Relaxed structures from a DFT study of ZnO (P63mc); wurtzite structure, in shear on (0001) along [2-1-10]

They can include metastable forms, forms that only their symmetry keeps from distorting, and reference structures, such as a clean host or a free molecule. Many lattices were held, and may come from another functional.

The crystal (ZnO), relaxed in r2SCAN with its shear strain held at 1.4% and its other strains free:
{"group": "Cc", "cell": {"a": 3.24, "b": 5.612, "c": 5.218, "beta": 90.8}, "sites": [["O", "4a", 0.0012, 0.3334, 0.1216], ["Zn", "4a", 0.4988, 0.1667, 0.0014]]}

The crystal (ZnO), relaxed in r2SCAN with its shear strain held at 3.5% and its other strains free:
{"group": "Cc", "cell": {"a": 3.236, "b": 5.614, "c": 5.221, "beta": 92.0}, "sites": [["O", "4a", 0.4967, 0.1663, 0.3782], ["Zn", "4a", 0.0033, 0.3333, 0.4988]]}

The crystal (ZnO), relaxed in r2SCAN with its shear strain held at 7% and its other strains free:
{"group": "Cc", "cell": {"a": 3.225, "b": 5.62, "c": 5.235, "beta": 94.0}, "sites": [["O", "4a", 0.4933, 0.1651, 0.3775], ["Zn", "4a", 0.0067, 0.3331, 0.4995]]}

The crystal (ZnO), relaxed in r2SCAN with its shear strain held at 10.5% and its other strains free:
{"group": "Cc", "cell": {"a": 3.208, "b": 5.628, "c": 5.257, "beta": 95.98}, "sites": [["O", "4a", 0.4898, 0.1637, 0.3764], ["Zn", "4a", 0.0102, 0.3331, 0.5006]]}

The crystal (ZnO), relaxed in r2SCAN with its shear strain held at 14% and its other strains free:
{"group": "Cc", "cell": {"a": 3.183, "b": 5.638, "c": 5.286, "beta": 97.94}, "sites": [["O", "4a", 0.014, 0.3384, 0.1251], ["Zn", "4a", 0.486, 0.167, 0.9979]]}

The crystal (ZnO), relaxed in r2SCAN with its shear strain held at 17.5% and its other strains free:
{"group": "Cc", "cell": {"a": 3.155, "b": 5.653, "c": 5.318, "beta": 99.88}, "sites": [["O", "4a", 0.4819, 0.1591, 0.3732], ["Zn", "4a", 0.0181, 0.3329, 0.5038]]}

The crystal (ZnO), relaxed in r2SCAN with its shear strain held at 21% and its other strains free:
{"group": "Cc", "cell": {"a": 3.123, "b": 5.672, "c": 5.353, "beta": 101.81}, "sites": [["O", "4a", 0.0224, 0.3436, 0.1286], ["Zn", "4a", 0.4776, 0.167, 0.9944]]}

The crystal (ZnO), relaxed in r2SCAN with its shear strain held at 24.5% and its other strains free:
{"group": "Cc", "cell": {"a": 3.086, "b": 5.691, "c": 5.39, "beta": 103.72}, "sites": [["O", "4a", 0.0274, 0.3463, 0.1309], ["Zn", "4a", 0.4726, 0.1666, 0.9921]]}

The crystal (ZnO), relaxed in r2SCAN with its shear strain held at 28% and its other strains free:
{"group": "Cc", "cell": {"a": 3.048, "b": 5.709, "c": 5.431, "beta": 105.6}, "sites": [["O", "4a", 0.0332, 0.3485, 0.1335], ["Zn", "4a", 0.4668, 0.1656, 0.9895]]}

The crystal (ZnO), relaxed in r2SCAN with its shear strain held at 31.5% and its other strains free:
{"group": "Cc", "cell": {"a": 3.007, "b": 5.728, "c": 5.395, "beta": 104.65}, "sites": [["O", "4a", 0.1535, 0.399, 0.8634], ["Zn", "4a", 0.2235, 0.0853, 0.0136]]}

The crystal (ZnO), relaxed in r2SCAN with its shear strain held at 29.75% and its other strains free:
{"group": "Cc", "cell": {"a": 3.028, "b": 5.719, "c": 5.432, "beta": 105.77}, "sites": [["O", "4a", 0.1515, 0.4002, 0.865], ["Zn", "4a", 0.2255, 0.0848, 0.012]]}

The crystal (ZnO), relaxed in r2SCAN with its shear strain held at 26.71% and its other strains free:
{"group": "Cc", "cell": {"a": 3.062, "b": 5.702, "c": 5.417, "beta": 104.91}, "sites": [["O", "4a", 0.031, 0.3477, 0.1325], ["Zn", "4a", 0.469, 0.166, 0.9905]]}

The crystal (ZnO), relaxed in PBEsol with its shear strain held at 1.4% and its other strains free:
{"group": "Cc", "cell": {"a": 3.231, "b": 5.597, "c": 5.218, "beta": 90.8}, "sites": [["O", "4a", 0.0013, 0.3334, 0.1221], ["Zn", "4a", 0.4987, 0.1667, 0.0009]]}

The crystal (ZnO), relaxed in PBEsol with its shear strain held at 3.5% and its other strains free:
{"group": "Cc", "cell": {"a": 3.228, "b": 5.599, "c": 5.221, "beta": 92.0}, "sites": [["O", "4a", 0.0033, 0.3337, 0.1223], ["Zn", "4a", 0.4967, 0.1667, 0.0007]]}

The crystal (ZnO), relaxed in PBEsol with its shear strain held at 7% and its other strains free:
{"group": "Cc", "cell": {"a": 3.217, "b": 5.604, "c": 5.233, "beta": 94.0}, "sites": [["O", "4a", 0.4932, 0.1652, 0.3771], ["Zn", "4a", 0.0068, 0.3331, 0.4999]]}

The crystal (ZnO), relaxed in PBEsol with its shear strain held at 10.5% and its other strains free:
{"group": "Cc", "cell": {"a": 3.201, "b": 5.615, "c": 5.252, "beta": 95.99}, "sites": [["O", "4a", 0.0103, 0.3365, 0.1238], ["Zn", "4a", 0.4897, 0.1671, 0.9992]]}

The crystal (ZnO), relaxed in PBEsol with its shear strain held at 14% and its other strains free:
{"group": "Cc", "cell": {"a": 3.178, "b": 5.628, "c": 5.276, "beta": 97.96}, "sites": [["O", "4a", 0.0141, 0.3387, 0.125], ["Zn", "4a", 0.4859, 0.1673, 0.998]]}

The crystal (ZnO), relaxed in PBEsol with its shear strain held at 17.5% and its other strains free:
{"group": "Cc", "cell": {"a": 3.15, "b": 5.645, "c": 5.304, "beta": 99.91}, "sites": [["O", "4a", 0.4819, 0.1588, 0.3734], ["Zn", "4a", 0.0181, 0.3326, 0.5036]]}

The crystal (ZnO), relaxed in PBEsol with its shear strain held at 21% and its other strains free:
{"group": "Cc", "cell": {"a": 3.118, "b": 5.665, "c": 5.336, "beta": 101.85}, "sites": [["O", "4a", 0.0225, 0.344, 0.1284], ["Zn", "4a", 0.4775, 0.1673, 0.9946]]}

The crystal (ZnO), relaxed in PBEsol with its shear strain held at 24.5% and its other strains free:
{"group": "Cc", "cell": {"a": 3.081, "b": 5.687, "c": 5.373, "beta": 103.76}, "sites": [["O", "4a", 0.4726, 0.1532, 0.3695], ["Zn", "4a", 0.0274, 0.3331, 0.5075]]}

The crystal (ZnO), relaxed in PBEsol with its shear strain held at 28% and its other strains free:
{"group": "Cc", "cell": {"a": 3.042, "b": 5.71, "c": 5.411, "beta": 105.66}, "sites": [["O", "4a", 0.0331, 0.3493, 0.133], ["Zn", "4a", 0.4669, 0.1659, 0.99]]}

The crystal (ZnO), relaxed in PBEsol with its shear strain held at 31.5% and its other strains free:
{"group": "Cc", "cell": {"a": 3.001, "b": 5.732, "c": 5.37, "beta": 104.64}, "sites": [["O", "4a", 0.3459, 0.3983, 0.1361], ["Zn", "4a", 0.2771, 0.0853, 0.9869]]}

The crystal (ZnO), relaxed in PBEsol with its shear strain held at 29.75% and its other strains free:
{"group": "Cc", "cell": {"a": 3.022, "b": 5.722, "c": 5.409, "beta": 105.76}, "sites": [["O", "4a", 0.3482, 0.3995, 0.1345], ["Zn", "4a", 0.2748, 0.0846, 0.9885]]}

The crystal (ZnO), relaxed in PBEsol with its shear strain held at 26.71% and its other strains free:
{"group": "Cc", "cell": {"a": 3.057, "b": 5.701, "c": 5.397, "beta": 104.96}, "sites": [["O", "4a", 0.0309, 0.3484, 0.1321], ["Zn", "4a", 0.4691, 0.1665, 0.9909]]}

The crystal (ZnO), relaxed in RPBE with the lattice free:
{"group": "P6_3mc", "cell": {"a": 3.32, "c": 5.356}, "sites": [["O", "2b", "1/3", "2/3", 0.3782], ["Zn", "2b", "1/3", "2/3", 0.9988]]}

The crystal (ZnO), relaxed in RPBE with its shear strain held at 1.4% and its other strains free:
{"group": "Cc", "cell": {"a": 3.32, "b": 5.751, "c": 5.357, "beta": 90.8}, "sites": [["O", "4a", 0.0012, 0.3334, 0.1219], ["Zn", "4a", 0.4988, 0.1666, 0.0011]]}

The crystal (ZnO), relaxed in RPBE with its shear strain held at 3.5% and its other strains free:
{"group": "Cc", "cell": {"a": 3.317, "b": 5.753, "c": 5.361, "beta": 92.0}, "sites": [["O", "4a", 0.4971, 0.1664, 0.378], ["Zn", "4a", 0.0029, 0.3334, 0.499]]}

The crystal (ZnO), relaxed in RPBE with its shear strain held at 7% and its other strains free:
{"group": "Cc", "cell": {"a": 3.306, "b": 5.757, "c": 5.373, "beta": 94.0}, "sites": [["O", "4a", 0.0059, 0.3345, 0.1225], ["Zn", "4a", 0.4941, 0.1667, 0.0005]]}

The crystal (ZnO), relaxed in RPBE with its shear strain held at 10.5% and its other strains free:
{"group": "Cc", "cell": {"a": 3.29, "b": 5.766, "c": 5.394, "beta": 95.98}, "sites": [["O", "4a", 0.0089, 0.3359, 0.1233], ["Zn", "4a", 0.4911, 0.1666, 0.9997]]}

The crystal (ZnO), relaxed in RPBE with its shear strain held at 14% and its other strains free:
{"group": "Cc", "cell": {"a": 3.268, "b": 5.779, "c": 5.422, "beta": 97.95}, "sites": [["O", "4a", 0.0121, 0.3378, 0.1245], ["Zn", "4a", 0.4879, 0.1665, 0.9985]]}

The crystal (ZnO), relaxed in RPBE with its shear strain held at 17.5% and its other strains free:
{"group": "Cc", "cell": {"a": 3.241, "b": 5.795, "c": 5.455, "beta": 99.89}, "sites": [["O", "4a", 0.0155, 0.3402, 0.1258], ["Zn", "4a", 0.4845, 0.1663, 0.9972]]}

The crystal (ZnO), relaxed in RPBE with its shear strain held at 21% and its other strains free:
{"group": "Cc", "cell": {"a": 3.211, "b": 5.812, "c": 5.492, "beta": 101.82}, "sites": [["O", "4a", 0.4808, 0.1575, 0.3727], ["Zn", "4a", 0.0192, 0.3341, 0.5043]]}

The crystal (ZnO), relaxed in RPBE with its shear strain held at 24.5% and its other strains free:
{"group": "Cc", "cell": {"a": 3.177, "b": 5.832, "c": 5.534, "beta": 103.72}, "sites": [["O", "4a", 0.0231, 0.3449, 0.1291], ["Zn", "4a", 0.4769, 0.1653, 0.9939]]}

The crystal (ZnO), relaxed in RPBE with its shear strain held at 31.5% and its other strains free:
{"group": "Cc", "cell": {"a": 3.102, "b": 5.876, "c": 5.546, "beta": 104.78}, "sites": [["O", "4a", 0.3506, 0.4005, 0.1337], ["Zn", "4a", 0.2724, 0.087, 0.9893]]}

The crystal (ZnO), relaxed in RPBE with its shear strain held at 35% and its other strains free:
{"group": "Cc", "cell": {"a": 3.061, "b": 5.898, "c": 5.475, "beta": 102.51}, "sites": [["O", "4a", 0.1532, 0.3983, 0.8633], ["Zn", "4a", 0.2238, 0.0883, 0.0137]]}

The crystal (ZnO), relaxed in RPBE with its shear strain held at 28% and its other strains free:
{"group": "Cc", "cell": {"a": 3.14, "b": 5.853, "c": 5.577, "beta": 105.6}, "sites": [["O", "4a", 0.4723, 0.1527, 0.3687], ["Zn", "4a", 0.0277, 0.3357, 0.5083]]}
